Relaxed surfaces of CaYPS (R3m)

Miller indices refer to the conventional cell with roughly a = 4.0 Å, c = 19.8 Å. A slab's termination, or an adsorbate's site, needn't be the most stable one. Unless it was free, the lattice is the bulk crystal's, which may come from another functional.

A (10-14) slab (6 Ca, 6 P, 6 S and 6 Y atoms), relaxed in r2SCAN+rVV10 with the first 8 atoms held:
24
Lattice="4.0205 0 0 0 8.07 0 0 0 29.6276" pbc="T T F"
Y 0 4.122 13.346
Ca 0 0 13.407
S 2.01 2.087 13.358
P 2.01 6.015 13.434
S 0 4.09 16.206
Y 2.01 6.125 16.194
Ca 2.01 2.003 16.255
P 0 8.018 16.282
P 2.01 1.955 7.678
Ca 0 4.056 7.735
S 2.01 6.182 7.662
Y 0 0.092 7.83
S 0 0.09 10.519
Y 2.01 2.142 10.502
P 0 4.009 10.564
Ca 2.01 6.052 10.57
S 2.01 6.089 19.028
Y 0 0.05 19.074
P 2.01 1.95 19.094
Ca 0 4.01 19.146
Y 2.01 2.082 21.809
S 0 0.004 21.88
Ca 2.01 5.962 21.92
P 0 3.935 22.036

A (11-20) slab (7 Ca, 7 P, 7 S and 7 Y atoms), relaxed in r2SCAN+rVV10:
28
Lattice="6.9637 0 0 2.3212 6.601 0 0 0 27.3615" pbc="T T F"
P 6.882 4.836 7.543
Ca 6.965 0.018 7.748
S 2.407 1.759 7.731
Y 4.653 3.362 7.891
Y 8.108 3.41 9.536
P 3.468 4.943 9.65
Ca 5.812 6.588 9.584
S 5.811 1.719 9.664
Ca 6.962 0.013 11.696
S 2.326 1.748 11.677
Y 4.641 3.425 11.714
P 6.964 4.903 11.661
Ca 3.486 0.011 13.681
S 5.794 1.751 13.681
Y 8.121 3.407 13.681
P 3.48 4.925 13.681
Y 4.641 3.425 15.647
Ca 6.962 0.013 15.666
S 2.326 1.748 15.684
P 6.964 4.903 15.701
S 5.811 1.719 17.698
P 3.468 4.943 17.712
Y 8.108 3.41 17.826
Ca 5.812 6.588 17.777
Y 4.653 3.362 19.47
Ca 6.965 0.018 19.614
S 2.407 1.759 19.63
P 6.882 4.836 19.818

A (10-17) slab (14 Ca, 14 P, 14 S and 14 Y atoms), relaxed in r2SCAN+rVV10 with the first 26 atoms held:
56
Lattice="8.041 0 0 -2.0102 10.4679 0 0 0 30.6694" pbc="T T F"
S 2.01 4.356 12.041
S 6.031 4.356 12.041
Ca 0 2.361 12.656
Ca 4.02 2.361 12.656
P 2.01 0.391 13.24
P 6.031 0.391 13.24
Y 2.01 9.013 13.671
Y 6.031 9.013 13.671
S 0 7.058 14.237
S 4.02 7.058 14.237
Ca 2.01 5.063 14.852
Ca 6.031 5.063 14.852
P 0 3.093 15.436
P 4.02 3.093 15.436
Y 2.01 1.248 15.867
Y 6.031 1.248 15.867
S 2.01 9.761 16.432
S 6.031 9.761 16.432
Ca 0 7.766 17.048
Ca 4.02 7.766 17.048
P 2.01 5.796 17.632
P 6.031 5.796 17.632
Y 0 3.95 18.063
Y 4.02 3.95 18.063
S 2.01 1.995 18.628
S 6.031 1.995 18.628
S 0 9.069 7.692
Ca 1.839 7.265 8.287
Ca 6.205 7.262 8.286
P 4.016 5.389 8.771
P 0.007 5.262 8.872
Y 2.029 3.573 9.46
Y 6.013 3.591 9.465
S -0.028 1.704 9.879
S 4.046 1.707 9.878
Ca -0.006 10.123 10.209
Ca 4.026 10.225 10.53
P 2.03 8.169 11.015
P 6.011 8.164 11.012
Y 4.019 6.347 11.421
Y 0.001 6.337 11.466
Ca 4.019 0.013 19.206
Ca -2.009 10.465 19.299
P -0.029 8.469 19.854
P 4.049 8.476 19.854
Y 6.025 6.549 20.153
Y 2.017 6.64 20.413
S -0.026 4.674 20.811
S 4.05 4.677 20.809
Ca 1.974 2.732 21.4
Ca 6.066 2.716 21.39
P 4.017 0.911 21.983
P 0.001 0.722 22.175
Y 0.164 9.523 22.335
Y 3.855 9.527 22.337
S 2.011 7.69 22.973

A (21-34) slab (9 Ca, 9 P, 9 S and 9 Y atoms), relaxed in r2SCAN+rVV10 with the first 12 atoms held:
36
Lattice="6.9972 0 0 2.3101 10.3834 0 0 0 25.5139" pbc="T T F"
S 2.407 1.021 11.471
Ca 1.155 3.635 11.493
P 6.938 6.24 11.505
Y 5.909 8.804 11.466
Y 4.754 2.056 12.737
S 3.562 4.656 12.743
Ca 2.31 7.27 12.765
P 8.093 9.875 12.776
Ca 1.155 0.521 14.037
P 6.938 3.127 14.048
Y 5.909 5.691 14.009
S 4.717 8.291 14.015
P 5.781 5.807 7.598
S 1.375 0.521 7.672
Ca 7.122 3.205 7.771
Y 4.853 8.34 7.841
P 6.952 9.401 8.928
S 2.384 4.084 8.992
Ca 8.082 6.702 8.973
Y 3.452 1.508 9.074
Ca 6.977 0.007 10.147
P 5.757 2.592 10.148
Y 4.74 5.17 10.06
S 3.546 7.777 10.133
S 3.576 1.56 15.348
Ca 2.306 4.152 15.415
P 8.109 6.765 15.369
Y 7.069 9.354 15.412
Y 6.005 2.594 16.503
S 4.704 5.175 16.486
Ca 3.513 7.847 16.502
P 6.937 0.019 16.627
Y 6.852 6.126 17.634
Ca 2.177 1.011 17.788
S 5.771 8.703 17.793
P 0.997 3.704 17.966
